Relaxed structures: Fd-3m Si(100) on P42/nmc ZrO2(001)

4 cells of Si(100) on 5 of ZrO2(001), with [01-1] along [120]; the film is strained by +4.7% and +4.7% in the plane and −4.0% along its normal. The learned potential PET-MAD placed the film on the substrate, for up to three pairs of terminations. DFT then relaxed up to 6 Å on each side of the interface, with the rest of the substrate held and the rest of the film rigid, and the same atoms of each slab alone.

The interface (H8O70Si68Zr35), relaxed in r2SCAN+rVV10:
181
Lattice="3.5958 7.1917 0 -7.1917 3.5958 0 0 0 56" pbc="T T F"
O -5.412 3.603 7.533
O -1.817 3.603 7.533
O 1.779 3.603 7.533
O -1.817 7.199 7.533
O 1.779 7.199 7.533
Zr -1.815 1.804 8.481
Zr -5.41 5.4 8.481
Zr -1.815 5.4 8.481
Zr 1.781 5.4 8.481
Zr -1.815 8.995 8.481
O -3.612 1.808 9.418
O -0.016 1.808 9.418
O -3.612 5.404 9.418
O -0.016 5.404 9.418
O -3.612 9 9.418
O -5.41 3.605 10.15
O -1.815 3.605 10.15
O 1.781 3.605 10.15
O -1.815 7.201 10.15
O 1.781 7.201 10.15
Zr -3.615 3.597 11.121
Zr -0.019 3.597 11.121
Zr -3.615 7.193 11.121
Zr -0.019 7.193 11.121
Zr 3.577 7.193 11.121
O -0.006 1.799 12.126
O -3.602 5.395 12.126
O -0.006 5.395 12.126
O -3.602 8.991 12.126
O -0.006 8.991 12.126
O -5.395 3.596 12.73
O -1.799 3.596 12.73
O 1.796 3.596 12.73
O -1.8 7.192 12.73
O 1.796 7.192 12.73
Zr -1.798 1.798 13.74
Zr -5.394 5.394 13.74
Zr -1.798 5.394 13.74
Zr 1.798 5.394 13.74
Zr -1.798 8.99 13.74
O -3.596 1.798 14.781
O 0 1.798 14.781
O -3.596 5.394 14.781
O 0 5.394 14.781
O -3.596 8.99 14.781
O -5.394 3.596 15.3
O -1.798 3.596 15.3
O 1.798 3.596 15.3
O -1.798 7.192 15.3
O 1.798 7.192 15.3
Zr 0 0 16.341
Zr -3.596 3.596 16.341
Zr 0 3.596 16.341
Zr -3.596 7.192 16.341
Zr 0 7.192 16.341
O -3.596 1.798 17.382
O 0 1.798 17.382
O -3.596 5.394 17.382
O 0 5.394 17.382
O -3.596 8.99 17.382
O -5.394 3.596 17.9
O -1.798 3.596 17.9
O 1.798 3.596 17.9
O -1.798 7.192 17.9
O 1.798 7.192 17.9
Zr -1.798 1.798 18.941
Zr -5.394 5.394 18.941
Zr -1.798 5.394 18.941
Zr 1.798 5.394 18.941
Zr -1.798 8.99 18.941
O -0.004 5.365 19.944
O 0.009 1.78 19.979
O -3.602 5.378 20.018
O -0.004 8.914 19.959
O -3.593 9.006 19.985
O -5.373 7.177 20.436
O -5.372 3.578 20.487
O -1.82 3.566 20.519
O 1.8 7.171 20.529
O -1.814 7.155 20.574
Zr 0.033 3.553 21.489
Zr -3.57 10.721 21.517
Zr -3.586 3.693 21.581
Zr -3.631 7.128 21.571
Zr 0.005 7.203 21.558
O -0.028 5.35 22.472
O -0.138 1.745 22.562
O -3.647 1.859 22.561
O -3.538 8.928 22.597
O -3.448 5.428 22.678
O 1.7 3.493 22.939
O -5.443 3.72 23.025
O -1.818 3.582 23.204
O 1.717 7.091 23.166
O -1.678 7.243 23.346
Zr -1.893 1.725 24.013
Zr 1.849 5.184 24.139
Zr -1.565 5.407 24.087
Zr -1.797 9.203 24.097
Zr -5.821 5.388 24.274
O 0.181 5.368 25.08
O -3.624 9.525 25.14
O -0.349 1.811 25.206
O 0.03 8.801 25.227
O -4.901 6.939 25.319
Si -2.744 10.115 26.584
Si -2.451 5.405 26.735
Si -0.543 8.947 26.841
Si -4.52 6.595 26.944
Si -6.084 5.008 27.881
Si -0.894 6.846 27.933
Si -2.718 3.351 27.972
Si -4.203 8.694 28.022
Si -0.8 2.345 29.135
Si 1.019 5.949 29.178
Si -4.419 4.176 29.396
Si -2.533 7.774 29.425
Si 0.109 4.149 30.526
Si 1.9 7.759 30.534
Si -3.478 5.97 30.663
Si -1.678 9.575 30.689
Si -1.69 5.056 31.925
Si -5.286 6.854 31.925
Si 0.108 8.652 31.925
Si -3.488 10.45 31.925
Si -2.589 3.259 33.228
Si -6.185 5.056 33.228
Si -0.791 6.854 33.228
Si -4.387 8.652 33.228
Si -0.791 2.36 34.531
Si -4.387 4.157 34.531
Si 1.007 5.955 34.531
Si -2.589 7.753 34.531
Si 0.108 4.157 35.834
Si -3.488 5.955 35.834
Si 1.906 7.753 35.834
Si -1.69 9.551 35.834
Si -1.69 5.056 37.136
Si -5.286 6.854 37.136
Si 0.108 8.652 37.136
Si -3.488 10.45 37.136
Si -2.589 3.259 38.439
Si -6.185 5.056 38.439
Si -0.791 6.854 38.439
Si -4.387 8.652 38.439
Si -0.791 2.36 39.742
Si -4.387 4.157 39.742
Si 1.007 5.955 39.742
Si -2.589 7.753 39.742
Si 0.108 4.157 41.045
Si -3.488 5.955 41.045
Si 1.906 7.753 41.045
Si -1.69 9.551 41.045
Si -1.69 5.056 42.347
Si -5.286 6.854 42.347
Si 0.108 8.652 42.347
Si -3.488 10.45 42.347
Si -2.589 3.26 43.649
Si -6.185 5.058 43.649
Si -0.791 6.856 43.649
Si -4.387 8.654 43.649
Si -0.791 2.363 44.956
Si -4.387 4.161 44.956
Si 1.007 5.959 44.956
Si -2.589 7.757 44.956
Si 0.107 4.163 46.261
Si -3.489 5.961 46.261
Si 1.905 7.759 46.261
Si -1.691 9.557 46.261
Si -1.688 5.066 47.54
Si -5.284 6.863 47.54
Si 0.11 8.661 47.54
Si -3.486 10.459 47.54
H -2.971 2.509 48.451
H -2.197 4.035 48.464
H -6.567 4.306 48.451
H -5.793 5.833 48.464
H -1.173 6.104 48.451
H -0.4 7.631 48.464
H -4.769 7.902 48.451
H -3.995 9.429 48.464

The strained slab of Fd-3m Si(100) alone (H8Si68), relaxed in r2SCAN+rVV10:
76
Lattice="3.5958 7.1917 0 -7.1917 3.5958 0 0 0 34.56" pbc="T T F"
Si 0.941 3.442 6.536
Si -1.06 4.445 6.514
Si 2.739 7.038 6.537
Si 0.738 8.041 6.514
Si -2.636 2.985 7.476
Si -6.454 4.893 7.477
Si -0.838 6.581 7.476
Si -4.656 8.488 7.477
Si -4.545 3.938 8.663
Si -2.747 7.533 8.663
Si -0.951 2.141 8.96
Si 0.847 5.737 8.96
Si -3.648 5.736 10.046
Si -1.85 9.332 10.046
Si -0.051 3.938 10.206
Si 1.747 7.534 10.206
Si -1.85 4.835 11.449
Si -5.446 6.633 11.449
Si -0.053 8.431 11.449
Si -3.648 10.229 11.449
Si -2.749 3.037 12.752
Si -6.345 4.835 12.752
Si -0.952 6.633 12.752
Si -4.547 8.431 12.752
Si -0.951 2.138 14.055
Si -4.547 3.936 14.055
Si 0.846 5.734 14.055
Si -2.749 7.532 14.055
Si -0.053 3.936 15.357
Si -3.648 5.734 15.357
Si 1.745 7.532 15.357
Si -1.851 9.33 15.357
Si -1.85 4.835 16.66
Si -5.446 6.633 16.66
Si -0.053 8.431 16.66
Si -3.648 10.229 16.66
Si -2.749 3.037 17.963
Si -6.345 4.835 17.963
Si -0.952 6.633 17.963
Si -4.547 8.431 17.963
Si -0.951 2.138 19.266
Si -4.547 3.936 19.266
Si 0.846 5.734 19.266
Si -2.749 7.532 19.266
Si -0.053 3.936 20.568
Si -3.648 5.734 20.568
Si 1.745 7.532 20.568
Si -1.851 9.33 20.568
Si -1.85 4.835 21.871
Si -5.446 6.633 21.871
Si -0.053 8.431 21.871
Si -3.648 10.229 21.871
Si -2.75 3.039 23.173
Si -6.346 4.837 23.173
Si -0.952 6.634 23.173
Si -4.548 8.432 23.173
Si -0.952 2.142 24.48
Si -4.548 3.939 24.48
Si 0.846 5.737 24.48
Si -2.75 7.535 24.48
Si -0.054 3.942 25.785
Si -3.649 5.74 25.785
Si 1.744 7.537 25.785
Si -1.852 9.335 25.785
Si -1.849 4.844 27.063
Si -5.444 6.642 27.063
Si -0.051 8.44 27.063
Si -3.647 10.238 27.063
H -3.131 2.287 27.975
H -2.358 3.814 27.988
H -6.727 4.085 27.975
H -5.954 5.612 27.988
H -1.333 5.883 27.975
H -0.56 7.41 27.988
H -4.929 7.681 27.975
H -4.156 9.208 27.988
